Relaxed structures: Sr0.5Pb0.5TiO3/NaSbO3 on LSAT(001)

Each layer is strained to the substrate's lattice, and an alloy is one ordered cell. In a superlattice, the layers' middles were held while the interfaces relaxed.

Bulk Sr0.5Pb0.5TiO3, strained in its (001) plane, started from a⁻a⁻c⁺ tilts (Sr0.5Pb0.5TiO3), relaxed in r2SCAN:
{"group": "P2_1/m", "cell": {"a": 5.463, "b": 7.94, "c": 5.463, "beta": 90.0}, "sites": [["O", "2e", 0.0084, 0.75, 0.009], ["O", "2e", 0.4904, 0.75, 0.4923], ["O", "4f", 0.2374, 0.0085, 0.2626], ["O", "4f", 0.2681, 0.0003, 0.7681], ["Pb", "2e", 0.0021, 0.75, 0.4978], ["Sr", "2e", 0.4981, 0.25, 0.0019], ["Ti", "2a", 0, 0, 0], ["Ti", "2d", 0.5, 0, 0.5]]}

Bulk Sr0.5Pb0.5TiO3, strained in its (001) plane, started from a⁻a⁻c⁻ tilts (Sr0.5Pb0.5TiO3), relaxed in r2SCAN:
{"group": "P2/c", "cell": {"a": 5.463, "b": 5.463, "c": 7.95, "beta": 90.0}, "sites": [["O", "2e", 0, 0.0004, 0.25], ["O", "2f", 0.5, 0.4995, 0.25], ["O", "4g", 0.2231, 0.2769, 0.5002], ["O", "4g", 0.2717, 0.2283, 0.9998], ["Pb", "2f", 0.5, 0.0001, 0.25], ["Sr", "2e", 0, 0.5, 0.25], ["Ti", "2a", 0, 0, 0], ["Ti", "2b", 0.5, 0.5, 0]]}

A superlattice of the two layers (11 Na, 72 O, 6 Pb, 11 Sb, 7 Sr and 13 Ti atoms), relaxed in r2SCAN:
120
Lattice="5.463 0 0 0 5.463 0 0 -0.0021 46.9047" pbc="T T T"
Sb 0.014 5.437 0.021
O 3.926 1.18 0.149
Ti 2.727 2.71 0.091
O 4.262 3.903 0.183
O 0.439 0.099 1.937
Na 5.45 2.576 1.864
O 2.36 2.786 1.92
Na 2.764 5.302 1.859
O 3.847 1.111 3.505
O 4.349 3.848 3.493
Sb 2.736 2.724 3.842
Sb 5.458 5.458 3.847
O 1.124 1.591 4.179
O 1.607 4.321 4.169
Na 2.69 0.194 5.74
Na 0.042 2.927 5.744
O 3.216 2.605 5.753
O 4.979 5.331 5.755
O 1.126 1.596 7.317
O 1.606 4.328 7.317
Sb 0 0 7.661
Sb 2.732 2.732 7.661
O 3.857 1.135 8.006
O 4.337 3.867 8.006
O 0.48 0.123 9.577
Na 5.423 2.534 9.577
O 2.251 2.854 9.577
Na 2.771 5.265 9.577
O 3.857 1.135 11.148
O 4.337 3.867 11.148
Sb 0 0 11.492
Sb 2.732 2.731 11.492
O 1.126 1.596 11.836
O 1.606 4.328 11.836
Na 2.692 0.198 13.407
O 3.212 2.609 13.407
Na 0.04 2.929 13.407
O 4.983 5.34 13.407
O 1.123 1.598 14.97
O 1.608 4.332 15.001
Sb 5.458 0.004 15.319
Sb 2.733 2.728 15.318
O 3.851 1.129 15.66
O 4.339 3.864 15.666
O 0.444 0.163 17.235
Na 5.44 2.548 17.233
O 2.274 2.801 17.233
Na 2.754 5.269 17.238
O 4.345 3.849 18.818
O 3.812 1.078 18.929
Sb 2.729 2.726 19.153
Sb 0.005 5.45 19.152
O 1.644 4.364 19.354
O 1.116 1.608 19.513
O 3.035 2.75 21.084
O 5.227 5.344 21.088
Sr 2.719 0.077 21.267
Na 0 2.829 21.335
O 1.322 1.382 22.95
O 1.404 4.124 23.001
Ti 5.461 0.078 23.085
Ti 2.754 2.803 23.088
O 4.021 1.288 23.181
O 4.102 4.073 23.221
Pb 0.038 2.834 25.029
Sr 2.751 0.047 25.065
O 2.608 2.71 25.056
O 0.105 5.438 25.054
Ti 0.034 0.058 27.04
O 4.179 1.435 27.003
Ti 2.745 2.775 27.037
O 3.953 4.206 26.991
O 1.5 1.201 27.093
O 1.232 3.954 27.075
Sr 2.747 0.013 29.025
O 2.747 2.737 29.023
Pb 0.013 2.776 29.019
O 5.436 5.429 29.024
Ti 0 -0.001 31.006
O 3.95 1.218 31.007
O 1.247 1.483 31.004
Ti 2.732 2.731 31.006
O 4.216 3.978 31.007
O 1.513 4.243 31.004
O 0.002 -0.001 32.993
Sr 2.731 -0.001 32.993
Pb 0.001 2.731 32.993
O 2.729 2.731 32.993
Ti 0 -0.001 34.98
O 1.513 1.218 34.982
O 4.216 1.483 34.979
Ti 2.732 2.73 34.98
O 1.247 3.978 34.982
O 3.95 4.243 34.979
Sr 2.732 -0.001 36.968
O 5.461 -0.001 36.968
O 2.734 2.73 36.968
Pb 5.462 2.73 36.968
O 1.207 1.511 38.921
O 1.492 4.263 38.929
Ti 0.038 5.45 38.92
O 3.931 1.225 38.973
Ti 2.765 2.713 38.978
O 4.19 4.006 38.986
O 0.069 0.018 40.945
Pb 0.08 2.715 40.926
O 2.615 2.726 40.916
Sr 2.758 5.458 40.936
O 4.122 1.407 42.835
O 3.988 4.196 42.83
Ti 0.017 0 42.859
O 1.411 1.296 42.999
Ti 2.785 2.741 42.982
O 1.294 4.055 42.988
Sr 2.729 0.027 44.854
Pb 0.036 2.743 44.869
O 2.877 2.727 44.888
O 5.273 5.432 44.934
O 1.244 1.487 46.659
O 1.537 4.221 46.671
